Relaxed structures from a DFT study of Ta at the (11-21)[1-100] symmetric tilt grain boundary in hcp Ru

They can include metastable forms and reference structures, such as a clean host or a free molecule. Learned potentials proposed many of the starting structures, and made any amorphous part.

A periodic cell (Ru159Ta), relaxed in r2SCAN with the first 28 atoms held:
160
Lattice="9.3673 0 0 -4.6836 8.9433 0 0 0 25.8807" pbc="T T T"
Ru 2.342 2.517 0
Ru 7.025 2.517 0
Ru 0 6.989 0
Ru 4.684 6.989 0
Ru 1.033 0.376 0.723
Ru 5.717 0.376 0.723
Ru -1.309 4.848 0.723
Ru 3.375 4.848 0.723
Ru 0.158 2.822 1.337
Ru 4.842 2.822 1.337
Ru -2.184 7.294 1.337
Ru 2.5 7.294 1.337
Ru 3.35 0.806 1.944
Ru 8.034 0.806 1.944
Ru 1.008 5.278 1.944
Ru 5.692 5.278 1.944
Ru 1.333 0.806 23.937
Ru 6.017 0.806 23.937
Ru -1.008 5.278 23.937
Ru 3.675 5.278 23.937
Ru -0.158 2.822 24.543
Ru 4.526 2.822 24.543
Ru -2.5 7.294 24.543
Ru 2.184 7.294 24.543
Ru 3.65 0.376 25.157
Ru 8.334 0.376 25.157
Ru 1.309 4.848 25.157
Ru 5.992 4.848 25.157
Ru 2.498 3.228 2.606
Ru 7.182 3.228 2.604
Ru 0.156 7.701 2.606
Ru 4.839 7.701 2.605
Ru 0.973 1.203 3.248
Ru 5.657 1.203 3.246
Ru -1.37 5.675 3.247
Ru 3.314 5.675 3.246
Ru 0.191 3.656 3.884
Ru 4.874 3.658 3.884
Ru -2.15 8.131 3.888
Ru 2.533 8.128 3.883
Ru 3.313 1.627 4.533
Ru 7.994 1.627 4.535
Ru 0.969 6.097 4.535
Ru 5.653 6.098 4.537
Ru 2.529 4.069 5.184
Ru 7.213 4.069 5.186
Ru 0.187 8.541 5.183
Ru 4.869 8.542 5.184
Ru 0.973 2.039 5.831
Ru 5.657 2.04 5.832
Ru -1.368 6.508 5.827
Ru 3.315 6.512 5.827
Ru 2.529 0.004 6.457
Ru 7.21 0.005 6.461
Ru 0.186 4.477 6.467
Ru 4.87 4.48 6.465
Ru 3.318 2.449 7.103
Ru 8.001 2.444 7.102
Ru 0.974 6.913 7.104
Ru 5.657 6.92 7.099
Ru -2.149 4.882 7.748
Ru 2.528 4.891 7.75
Ru 0.189 0.417 7.754
Ru 4.878 0.415 7.751
Ru 0.975 2.855 8.41
Ru 5.655 2.863 8.393
Ru -1.371 7.327 8.395
Ru 3.311 7.326 8.399
Ru 2.531 0.822 9.029
Ru 0.195 5.306 9.038
Ru 4.882 5.317 9.044
Ru 7.21 0.816 9.05
Ru -1.352 3.278 9.691
Ru 3.334 3.291 9.689
Ru 0.974 7.74 9.691
Ru -3.699 7.757 9.684
Ru 0.158 1.236 10.322
Ru 4.887 1.245 10.311
Ru -2.192 5.715 10.323
Ru 2.507 5.708 10.339
Ru 0.978 3.694 10.979
Ru 5.692 3.66 10.991
Ru -1.336 8.132 10.985
Ru 3.342 8.138 10.998
Ta 2.48 1.665 11.641
Ru 7.185 1.659 11.601
Ru 0.154 6.128 11.6
Ru 4.878 6.159 11.562
Ru -1.307 4.111 12.229
Ru 1.034 8.575 12.214
Ru 3.471 4.185 12.263
Ru -3.662 8.556 12.258
Ru 4.694 1.961 12.945
Ru -2.345 6.428 12.944
Ru -0.097 1.966 13.007
Ru 2.276 6.439 12.981
Ru 1.321 4.058 13.64
Ru 5.976 4.098 13.659
Ru -1.035 8.555 13.66
Ru 3.615 8.555 13.671
Ru 2.163 1.615 14.306
Ru 6.876 1.643 14.293
Ru -0.145 6.1 14.269
Ru 4.504 6.099 14.264
Ru 3.667 3.644 14.887
Ru -0.999 3.661 14.907
Ru -3.361 8.115 14.896
Ru 1.321 8.129 14.905
Ru 2.173 5.698 15.547
Ru -0.17 1.229 15.552
Ru 4.508 1.228 15.558
Ru -2.515 5.7 15.554
Ru 1.358 3.264 16.196
Ru 6.048 3.256 16.193
Ru -0.984 7.724 16.189
Ru 3.703 7.723 16.191
Ru 2.145 0.8 16.844
Ru 6.826 0.807 16.843
Ru -0.197 5.279 16.835
Ru 4.487 5.272 16.825
Ru -0.974 2.838 17.486
Ru 3.708 2.837 17.49
Ru -3.32 7.307 17.487
Ru 1.368 7.307 17.483
Ru -0.194 0.393 18.139
Ru 4.494 0.395 18.133
Ru -2.534 4.869 18.133
Ru 2.151 4.866 18.136
Ru 1.364 2.429 18.78
Ru 6.049 2.43 18.779
Ru -0.977 6.901 18.777
Ru 3.707 6.898 18.777
Ru -0.188 4.462 19.414
Ru 4.496 4.462 19.413
Ru -2.53 8.935 19.413
Ru 2.153 8.933 19.416
Ru 3.708 2.027 20.049
Ru -3.317 6.498 20.05
Ru -0.976 2.027 20.052
Ru 1.365 6.499 20.051
Ru 2.152 4.059 20.695
Ru 6.836 4.058 20.696
Ru -0.191 8.53 20.696
Ru 4.494 8.53 20.695
Ru 1.372 1.617 21.345
Ru 6.055 1.617 21.345
Ru -0.97 6.09 21.345
Ru 3.713 6.089 21.344
Ru -0.191 3.649 21.997
Ru 4.492 3.648 21.996
Ru -2.533 8.12 21.997
Ru 2.15 8.12 21.997
Ru 3.709 1.198 22.635
Ru 8.393 1.197 22.635
Ru 1.367 5.668 22.635
Ru 6.051 5.669 22.634
Ru 2.184 3.224 23.275
Ru 6.867 3.225 23.275
Ru -0.158 7.696 23.274
Ru 4.525 7.696 23.274

A periodic cell (Ru159Ta), relaxed in r2SCAN with the first 28 atoms held:
160
Lattice="9.3673 0 0 -4.6836 8.9433 0 0 0 25.8807" pbc="T T T"
Ru 2.342 2.517 0
Ru 7.025 2.517 0
Ru 0 6.989 0
Ru 4.684 6.989 0
Ru 1.033 0.376 0.723
Ru 5.717 0.376 0.723
Ru -1.309 4.848 0.723
Ru 3.375 4.848 0.723
Ru 0.158 2.822 1.337
Ru 4.842 2.822 1.337
Ru -2.184 7.294 1.337
Ru 2.5 7.294 1.337
Ru 3.35 0.806 1.944
Ru 8.034 0.806 1.944
Ru 1.008 5.278 1.944
Ru 5.692 5.278 1.944
Ru 1.333 0.806 23.937
Ru 6.017 0.806 23.937
Ru -1.008 5.278 23.937
Ru 3.675 5.278 23.937
Ru -0.158 2.822 24.543
Ru 4.526 2.822 24.543
Ru -2.5 7.294 24.543
Ru 2.184 7.294 24.543
Ru 3.65 0.376 25.157
Ru 8.334 0.376 25.157
Ru 1.309 4.848 25.157
Ru 5.992 4.848 25.157
Ru 2.494 3.223 2.604
Ru 7.179 3.223 2.606
Ru 0.153 7.695 2.606
Ru 4.836 7.695 2.605
Ru 0.969 1.194 3.247
Ru 5.653 1.195 3.248
Ru -1.373 5.665 3.248
Ru 3.311 5.665 3.246
Ru 0.185 3.646 3.885
Ru 4.868 3.646 3.883
Ru -2.157 8.117 3.883
Ru 2.527 8.118 3.883
Ru 3.305 1.612 4.535
Ru 7.988 1.614 4.539
Ru 0.963 6.083 4.536
Ru 5.647 6.084 4.536
Ru 2.523 4.052 5.184
Ru 7.205 4.052 5.183
Ru 0.179 8.522 5.184
Ru 4.863 8.523 5.187
Ru 0.967 2.02 5.827
Ru 5.648 2.018 5.826
Ru -1.376 6.49 5.828
Ru 3.306 6.49 5.83
Ru 0.177 4.455 6.466
Ru 4.859 4.456 6.468
Ru -2.166 8.928 6.464
Ru 2.517 8.925 6.463
Ru 3.304 2.418 7.098
Ru 7.987 2.417 7.099
Ru 0.963 6.89 7.102
Ru 5.648 6.891 7.103
Ru 0.18 0.387 7.743
Ru 4.861 0.382 7.748
Ru -2.164 4.863 7.749
Ru 2.521 4.857 7.748
Ru 0.96 2.828 8.399
Ru 5.641 2.825 8.398
Ru -1.38 7.303 8.4
Ru 3.303 7.295 8.395
Ru 2.522 0.793 9.048
Ru 7.207 0.789 9.046
Ru 4.868 5.269 9.042
Ru 0.177 5.266 9.055
Ru -1.378 3.23 9.665
Ru 3.317 3.232 9.694
Ru -3.725 7.722 9.687
Ru 0.963 7.722 9.675
Ru 0.147 1.219 10.327
Ru 4.843 1.202 10.323
Ru -2.195 5.688 10.336
Ru 2.489 5.691 10.326
Ru 1 3.628 10.972
Ru 5.633 3.616 10.965
Ru -1.351 8.098 11
Ru 3.35 8.094 10.99
Ru 2.486 1.609 11.618
Ru 7.187 1.601 11.608
Ru 0.187 6.12 11.582
Ru 4.844 6.063 11.607
Ru 3.359 4.073 12.22
Ru -3.693 8.545 12.185
Ru 1.027 8.548 12.22
Ta -1.275 4.076 12.28
Ru 0.076 1.927 12.929
Ru 4.682 1.948 12.927
Ru 2.355 6.431 12.942
Ru -2.386 6.484 12.97
Ru 5.92 4.132 13.624
Ru 1.341 4.113 13.687
Ru -1.014 8.583 13.675
Ru 3.63 8.6 13.653
Ru 2.219 1.674 14.301
Ru 6.87 1.698 14.277
Ru -0.161 6.12 14.275
Ru 4.541 6.181 14.293
Ru -0.988 3.684 14.931
Ru 3.68 3.695 14.911
Ru -3.337 8.171 14.899
Ru 1.335 8.163 14.883
Ru -2.496 5.736 15.539
Ru -0.152 1.261 15.556
Ru 4.543 1.264 15.559
Ru 2.179 5.744 15.559
Ru 1.37 3.294 16.192
Ru 6.055 3.295 16.193
Ru -0.967 7.766 16.192
Ru 3.714 7.77 16.198
Ru 2.159 0.84 16.836
Ru 6.843 0.841 16.827
Ru -0.182 5.32 16.839
Ru 4.498 5.312 16.834
Ru -0.963 2.866 17.494
Ru 3.725 2.869 17.491
Ru -3.302 7.336 17.478
Ru 1.379 7.342 17.484
Ru -0.178 0.421 18.136
Ru 4.502 0.423 18.136
Ru -2.525 4.895 18.136
Ru 2.16 4.896 18.135
Ru 1.377 2.454 18.784
Ru 6.058 2.454 18.777
Ru -0.968 6.925 18.781
Ru 3.719 6.927 18.78
Ru 2.163 0.012 19.416
Ru 6.847 0.014 19.414
Ru -0.178 4.485 19.419
Ru 4.505 4.485 19.416
Ru -0.967 2.047 20.049
Ru -3.31 6.519 20.05
Ru 1.374 6.519 20.05
Ru 3.716 2.047 20.053
Ru 2.16 4.077 20.696
Ru 6.843 4.076 20.694
Ru -0.182 8.547 20.695
Ru 4.501 8.547 20.695
Ru 1.377 1.633 21.344
Ru 6.061 1.633 21.345
Ru -0.965 6.104 21.345
Ru 3.719 6.104 21.345
Ru -0.188 3.66 21.997
Ru 4.496 3.66 21.997
Ru -2.53 8.132 21.997
Ru 2.154 8.132 21.996
Ru 3.713 1.206 22.635
Ru 8.396 1.206 22.635
Ru 1.371 5.678 22.635
Ru 6.055 5.677 22.634
Ru 2.185 3.23 23.276
Ru 6.869 3.23 23.276
Ru -0.157 7.701 23.276
Ru 4.527 7.701 23.276

A periodic cell (Ru159Ta), relaxed in r2SCAN with the first 28 atoms held:
160
Lattice="9.3673 0 0 -4.6836 8.9433 0 0 0 25.8807" pbc="T T T"
Ru 2.342 2.517 0
Ru 7.025 2.517 0
Ru 0 6.989 0
Ru 4.684 6.989 0
Ru 1.033 0.376 0.723
Ru 5.717 0.376 0.723
Ru -1.309 4.848 0.723
Ru 3.375 4.848 0.723
Ru 0.158 2.822 1.337
Ru 4.842 2.822 1.337
Ru -2.184 7.294 1.337
Ru 2.5 7.294 1.337
Ru 3.35 0.806 1.944
Ru 8.034 0.806 1.944
Ru 1.008 5.278 1.944
Ru 5.692 5.278 1.944
Ru 1.333 0.806 23.937
Ru 6.017 0.806 23.937
Ru -1.008 5.278 23.937
Ru 3.675 5.278 23.937
Ru -0.158 2.822 24.543
Ru 4.526 2.822 24.543
Ru -2.5 7.294 24.543
Ru 2.184 7.294 24.543
Ru 3.65 0.376 25.157
Ru 8.334 0.376 25.157
Ru 1.309 4.848 25.157
Ru 5.992 4.848 25.157
Ru 2.498 3.227 2.605
Ru 7.181 3.227 2.605
Ru 0.156 7.699 2.604
Ru 4.839 7.698 2.603
Ru 0.972 1.2 3.246
Ru 5.657 1.199 3.245
Ru -1.369 5.671 3.246
Ru 3.315 5.671 3.245
Ru 0.191 3.653 3.883
Ru 4.875 3.653 3.882
Ru -2.151 8.125 3.884
Ru 2.533 8.126 3.883
Ru 3.313 1.623 4.535
Ru 7.996 1.623 4.536
Ru 0.97 6.093 4.534
Ru 5.654 6.093 4.535
Ru 2.53 4.064 5.185
Ru 7.214 4.064 5.186
Ru 0.189 8.535 5.183
Ru 4.873 8.536 5.187
Ru 0.975 2.032 5.825
Ru 5.658 2.033 5.828
Ru -1.368 6.503 5.83
Ru 3.317 6.504 5.83
Ru 7.211 0.001 6.465
Ru 0.185 4.47 6.463
Ru 4.87 4.47 6.465
Ru -2.155 8.942 6.461
Ru 3.318 2.436 7.103
Ru 8.001 2.435 7.102
Ru 0.976 6.909 7.098
Ru 5.661 6.905 7.099
Ru 0.196 0.403 7.74
Ru 4.879 0.403 7.741
Ru 2.534 4.879 7.744
Ru -2.148 4.874 7.751
Ru 5.66 2.846 8.396
Ru 0.974 2.855 8.392
Ru -1.365 7.317 8.395
Ru 3.317 7.32 8.394
Ru 7.223 0.816 9.048
Ru 0.192 5.296 9.043
Ru 4.88 5.286 9.046
Ru 2.54 0.814 9.053
Ru -1.362 3.263 9.702
Ru 3.318 3.274 9.68
Ru -3.705 7.734 9.686
Ru 0.983 7.735 9.685
Ru 0.175 1.232 10.293
Ru 4.847 1.235 10.321
Ru -2.175 5.721 10.315
Ru 2.509 5.724 10.326
Ru 1.017 3.661 10.979
Ru 5.698 3.667 10.989
Ru -1.32 8.119 10.992
Ru 3.365 8.143 10.994
Ru 2.553 1.64 11.562
Ru 7.177 1.629 11.613
Ru 0.185 6.104 11.603
Ru 4.839 6.114 11.6
Ru -1.336 4.133 12.198
Ru 3.374 4.089 12.212
Ru -3.625 8.566 12.223
Ru 1.034 8.553 12.226
Ta -0.002 1.977 12.941
Ru 4.682 1.956 12.94
Ru 2.375 6.433 12.911
Ru -2.375 6.433 12.966
Ru 1.329 4.136 13.682
Ru 5.987 4.092 13.668
Ru -1.039 8.554 13.654
Ru 3.619 8.567 13.657
Ru 2.186 1.63 14.267
Ru 6.81 1.642 14.318
Ru -0.191 6.106 14.28
Ru 4.523 6.117 14.283
Ru -1.021 3.662 14.902
Ru 3.665 3.669 14.893
Ru -3.368 8.146 14.887
Ru 1.317 8.121 14.889
Ru -0.178 1.233 15.588
Ru 4.518 1.236 15.56
Ru -2.51 5.725 15.554
Ru 2.174 5.722 15.565
Ru 1.359 3.266 16.178
Ru 6.046 3.276 16.201
Ru -0.986 7.738 16.197
Ru 3.703 7.736 16.195
Ru 2.141 0.817 16.832
Ru 6.824 0.814 16.827
Ru -0.195 5.296 16.837
Ru 4.484 5.287 16.835
Ru 3.705 2.846 17.485
Ru -0.977 2.856 17.488
Ru -3.32 7.321 17.486
Ru 1.363 7.319 17.485
Ru -0.198 0.403 18.141
Ru 4.487 0.404 18.14
Ru -2.536 4.879 18.137
Ru 2.147 4.875 18.129
Ru 1.364 2.438 18.778
Ru 6.048 2.438 18.777
Ru -0.979 6.911 18.782
Ru 3.704 6.907 18.782
Ru 2.154 0 19.415
Ru -0.188 4.47 19.418
Ru 4.495 4.469 19.415
Ru 2.153 8.941 19.419
Ru -0.978 2.034 20.055
Ru 3.706 2.035 20.052
Ru -3.32 6.506 20.05
Ru 1.364 6.505 20.05
Ru 2.151 4.064 20.695
Ru 6.834 4.065 20.695
Ru -0.191 8.536 20.698
Ru 4.492 8.537 20.694
Ru 1.37 1.624 21.344
Ru 6.053 1.624 21.345
Ru -0.972 6.094 21.346
Ru 3.712 6.094 21.345
Ru -0.192 3.653 21.997
Ru 4.491 3.652 21.998
Ru -2.535 8.125 21.996
Ru 2.149 8.125 21.996
Ru 3.708 1.2 22.636
Ru 8.393 1.201 22.635
Ru 1.367 5.672 22.635
Ru 6.051 5.672 22.636
Ru 2.183 3.227 23.276
Ru 6.867 3.227 23.275
Ru -0.159 7.698 23.276
Ru 4.525 7.697 23.277

A periodic cell (Ru159Ta), relaxed in r2SCAN with the first 28 atoms held:
160
Lattice="9.3673 0 0 -4.6836 8.9433 0 0 0 25.8807" pbc="T T T"
Ru 2.342 2.517 0
Ru 7.025 2.517 0
Ru 0 6.989 0
Ru 4.684 6.989 0
Ru 1.033 0.376 0.723
Ru 5.717 0.376 0.723
Ru -1.309 4.848 0.723
Ru 3.375 4.848 0.723
Ru 0.158 2.822 1.337
Ru 4.842 2.822 1.337
Ru -2.184 7.294 1.337
Ru 2.5 7.294 1.337
Ru 3.35 0.806 1.944
Ru 8.034 0.806 1.944
Ru 1.008 5.278 1.944
Ru 5.692 5.278 1.944
Ru 1.333 0.806 23.937
Ru 6.017 0.806 23.937
Ru -1.008 5.278 23.937
Ru 3.675 5.278 23.937
Ru -0.158 2.822 24.543
Ru 4.526 2.822 24.543
Ru -2.5 7.294 24.543
Ru 2.184 7.294 24.543
Ru 3.65 0.376 25.157
Ru 8.334 0.376 25.157
Ru 1.309 4.848 25.157
Ru 5.992 4.848 25.157
Ru 2.497 3.232 2.605
Ru 7.18 3.232 2.604
Ru 0.155 7.703 2.604
Ru 4.839 7.703 2.605
Ru 5.654 1.206 3.245
Ru -1.371 5.679 3.247
Ru 3.312 5.676 3.248
Ru 0.969 1.208 3.251
Ru 0.187 3.662 3.879
Ru 4.873 3.662 3.883
Ru -2.154 8.133 3.885
Ru 2.53 8.132 3.884
Ru 3.31 1.634 4.535
Ru 7.992 1.633 4.534
Ru 0.966 6.104 4.533
Ru 5.651 6.104 4.537
Ru 2.527 4.077 5.189
Ru 7.211 4.078 5.189
Ru 4.867 8.545 5.181
Ru 0.185 8.55 5.183
Ru 0.968 2.043 5.818
Ru 5.655 2.045 5.825
Ru -1.372 6.522 5.83
Ru 3.311 6.517 5.834
Ru 2.524 0.02 6.464
Ru 7.209 0.013 6.469
Ru 0.181 4.49 6.463
Ru 4.864 4.486 6.463
Ru 3.313 2.459 7.111
Ru 7.992 2.457 7.107
Ru 0.976 6.933 7.097
Ru 5.652 6.923 7.098
Ru 0.187 0.425 7.745
Ru 4.871 0.422 7.749
Ru -2.155 4.903 7.745
Ru 2.527 4.896 7.762
Ru 0.977 2.865 8.381
Ru 5.656 2.858 8.395
Ru 3.309 7.344 8.395
Ru -1.382 7.357 8.398
Ru 0.18 5.331 9.032
Ru 4.87 5.311 9.049
Ru 2.53 0.845 9.055
Ru 7.216 0.832 9.055
Ru -1.392 3.293 9.677
Ru 3.33 3.284 9.687
Ru -3.698 7.763 9.677
Ru 0.974 7.752 9.693
Ru 0.152 1.245 10.319
Ru 4.845 1.261 10.33
Ru -2.187 5.734 10.339
Ru 2.519 5.751 10.336
Ta 1.009 3.683 11.003
Ru 5.695 3.687 10.994
Ru -1.351 8.175 10.979
Ru 3.345 8.161 11.008
Ru 2.52 1.656 11.631
Ru 7.2 1.682 11.586
Ru 0.115 6.194 11.606
Ru 4.861 6.169 11.578
Ru -1.294 4.114 12.245
Ru -3.646 8.591 12.222
Ru 1.066 8.611 12.234
Ru 3.5 4.163 12.307
Ru -0.04 1.922 12.98
Ru 4.672 1.946 12.966
Ru -2.365 6.434 12.959
Ru 2.282 6.428 12.962
Ru 1.32 4.063 13.679
Ru 5.965 4.067 13.658
Ru -1.02 8.543 13.67
Ru 3.64 8.526 13.668
Ru 2.179 1.611 14.284
Ru 6.869 1.617 14.278
Ru -0.159 6.079 14.269
Ru 4.506 6.08 14.271
Ru -0.995 3.633 14.897
Ru 3.67 3.636 14.895
Ru -3.351 8.102 14.891
Ru 1.326 8.107 14.896
Ru -2.511 5.683 15.546
Ru -0.162 1.209 15.56
Ru 4.52 1.214 15.561
Ru 2.18 5.696 15.559
Ru 1.364 3.237 16.204
Ru 6.056 3.238 16.198
Ru -0.977 7.71 16.186
Ru 3.711 7.708 16.193
Ru 2.152 0.793 16.835
Ru 6.835 0.792 16.833
Ru -0.193 5.265 16.836
Ru 4.493 5.26 16.831
Ru -0.974 2.826 17.486
Ru 3.714 2.823 17.494
Ru -3.312 7.296 17.482
Ru 1.371 7.296 17.486
Ru -0.188 0.382 18.133
Ru 4.496 0.382 18.134
Ru -2.529 4.857 18.134
Ru 2.155 4.856 18.138
Ru 1.37 2.42 18.777
Ru 6.054 2.418 18.777
Ru -0.973 6.891 18.778
Ru 3.712 6.89 18.778
Ru -0.184 4.454 19.412
Ru 4.5 4.454 19.414
Ru -2.526 8.924 19.414
Ru 2.159 8.924 19.414
Ru -3.314 6.49 20.05
Ru -0.972 2.019 20.052
Ru 3.711 2.019 20.051
Ru 1.369 6.491 20.052
Ru 2.155 4.051 20.696
Ru 6.839 4.051 20.695
Ru -0.187 8.523 20.695
Ru 4.497 8.523 20.696
Ru 1.373 1.611 21.346
Ru 6.058 1.612 21.345
Ru -0.968 6.083 21.345
Ru 3.716 6.084 21.345
Ru -0.189 3.644 21.997
Ru 4.495 3.643 21.997
Ru -2.531 8.115 21.996
Ru 2.152 8.115 21.997
Ru 3.711 1.194 22.634
Ru 8.394 1.194 22.634
Ru 1.369 5.665 22.634
Ru 6.052 5.665 22.634
Ru 2.185 3.222 23.275
Ru 6.869 3.222 23.274
Ru -0.156 7.693 23.274
Ru 4.527 7.693 23.275

A periodic cell (Ru159Ta), relaxed in r2SCAN with the first 28 atoms held:
160
Lattice="9.3673 0 0 -4.6836 8.9433 0 0 0 25.8807" pbc="T T T"
Ru 2.342 2.517 0
Ru 7.025 2.517 0
Ru 0 6.989 0
Ru 4.684 6.989 0
Ru 1.033 0.376 0.723
Ru 5.717 0.376 0.723
Ru -1.309 4.848 0.723
Ru 3.375 4.848 0.723
Ru 0.158 2.822 1.337
Ru 4.842 2.822 1.337
Ru -2.184 7.294 1.337
Ru 2.5 7.294 1.337
Ru 3.35 0.806 1.944
Ru 8.034 0.806 1.944
Ru 1.008 5.278 1.944
Ru 5.692 5.278 1.944
Ru 1.333 0.806 23.937
Ru 6.017 0.806 23.937
Ru -1.008 5.278 23.937
Ru 3.675 5.278 23.937
Ru -0.158 2.822 24.543
Ru 4.526 2.822 24.543
Ru -2.5 7.294 24.543
Ru 2.184 7.294 24.543
Ru 3.65 0.376 25.157
Ru 8.334 0.376 25.157
Ru 1.309 4.848 25.157
Ru 5.992 4.848 25.157
Ru 2.497 3.227 2.603
Ru 7.179 3.226 2.6
Ru 0.155 7.698 2.605
Ru 4.838 7.698 2.606
Ru 0.973 1.201 3.244
Ru 5.655 1.2 3.246
Ru -1.37 5.671 3.244
Ru 3.313 5.671 3.247
Ru 0.189 3.654 3.884
Ru 4.873 3.655 3.887
Ru -2.153 8.127 3.88
Ru 2.529 8.123 3.879
Ru 3.31 1.622 4.532
Ru 7.99 1.62 4.528
Ru 0.967 6.094 4.538
Ru 5.652 6.097 4.536
Ru 2.527 4.064 5.183
Ru 7.21 4.069 5.184
Ru 0.185 8.534 5.189
Ru 4.868 8.539 5.185
Ru 0.973 2.036 5.833
Ru 5.653 2.034 5.833
Ru -1.365 6.514 5.823
Ru 3.312 6.503 5.827
Ru 7.21 -0.001 6.466
Ru 0.182 4.471 6.473
Ru 4.867 4.475 6.464
Ru -2.16 8.941 6.467
Ru 3.313 2.429 7.101
Ru 8.007 2.431 7.086
Ru 0.972 6.912 7.093
Ru 5.645 6.92 7.105
Ru 4.871 0.398 7.748
Ru -2.162 4.896 7.735
Ru 2.531 4.876 7.749
Ru 0.186 0.406 7.753
Ru 0.984 2.84 8.38
Ru 5.629 2.845 8.395
Ru -1.377 7.306 8.409
Ru 3.318 7.308 8.399
Ru 7.207 0.786 9.043
Ru 0.207 5.308 9.044
Ru 2.534 0.815 9.057
Ru 4.882 5.287 9.056
Ta -1.373 3.262 9.719
Ru 3.328 3.273 9.704
Ru -3.718 7.736 9.679
Ru 0.971 7.745 9.695
Ru 0.183 1.219 10.337
Ru 4.85 1.244 10.33
Ru 2.499 5.718 10.341
Ru -2.192 5.745 10.358
Ru 1.037 3.665 11.021
Ru 5.659 3.654 11.001
Ru -1.326 8.15 11.002
Ru 3.344 8.154 10.994
Ru 2.505 1.644 11.625
Ru 0.17 6.127 11.58
Ru 4.843 6.128 11.595
Ru 7.168 1.626 11.657
Ru 3.383 4.106 12.248
Ru 1.02 8.544 12.222
Ru -3.638 8.564 12.234
Ru -1.238 4.13 12.3
Ru 0.014 1.945 12.935
Ru 4.701 1.95 12.936
Ru -2.374 6.433 12.972
Ru 2.322 6.429 12.963
Ru 1.275 4.095 13.651
Ru 5.988 4.085 13.659
Ru -1.047 8.57 13.666
Ru 3.643 8.57 13.667
Ru 2.174 1.653 14.294
Ru 6.858 1.651 14.31
Ru -0.168 6.116 14.277
Ru 4.525 6.109 14.272
Ru -1.015 3.661 14.913
Ru 3.683 3.659 14.904
Ru -3.357 8.129 14.89
Ru 1.331 8.128 14.893
Ru 2.177 5.709 15.55
Ru -0.156 1.239 15.557
Ru 4.526 1.237 15.555
Ru -2.506 5.713 15.559
Ru 1.367 3.267 16.2
Ru 6.04 3.269 16.199
Ru -0.977 7.739 16.195
Ru 3.706 7.739 16.189
Ru 2.148 0.812 16.834
Ru 6.832 0.814 16.837
Ru -0.192 5.286 16.833
Ru 4.489 5.289 16.835
Ru -0.97 2.846 17.489
Ru 3.711 2.847 17.486
Ru -3.313 7.316 17.486
Ru 1.371 7.316 17.483
Ru -0.189 0.402 18.133
Ru 4.496 0.403 18.133
Ru -2.531 4.875 18.137
Ru 2.154 4.876 18.137
Ru 1.368 2.435 18.778
Ru 6.053 2.435 18.781
Ru -0.973 6.908 18.779
Ru 3.71 6.908 18.779
Ru -0.185 4.468 19.415
Ru 4.499 4.468 19.414
Ru -2.527 8.94 19.416
Ru 2.157 8.939 19.417
Ru -0.974 2.031 20.052
Ru 3.71 2.032 20.051
Ru -3.316 6.504 20.052
Ru 1.368 6.504 20.051
Ru 2.154 4.063 20.695
Ru 6.838 4.063 20.696
Ru -0.188 8.535 20.696
Ru 4.496 8.535 20.696
Ru 1.373 1.622 21.345
Ru 6.056 1.621 21.345
Ru -0.968 6.094 21.345
Ru 3.715 6.093 21.344
Ru -0.19 3.651 21.997
Ru 4.493 3.652 21.996
Ru -2.532 8.124 21.997
Ru 2.151 8.124 21.996
Ru 3.71 1.2 22.635
Ru 8.394 1.2 22.635
Ru 1.368 5.671 22.635
Ru 6.052 5.671 22.635
Ru 2.184 3.226 23.276
Ru 6.868 3.226 23.275
Ru -0.158 7.698 23.275
Ru 4.526 7.697 23.275
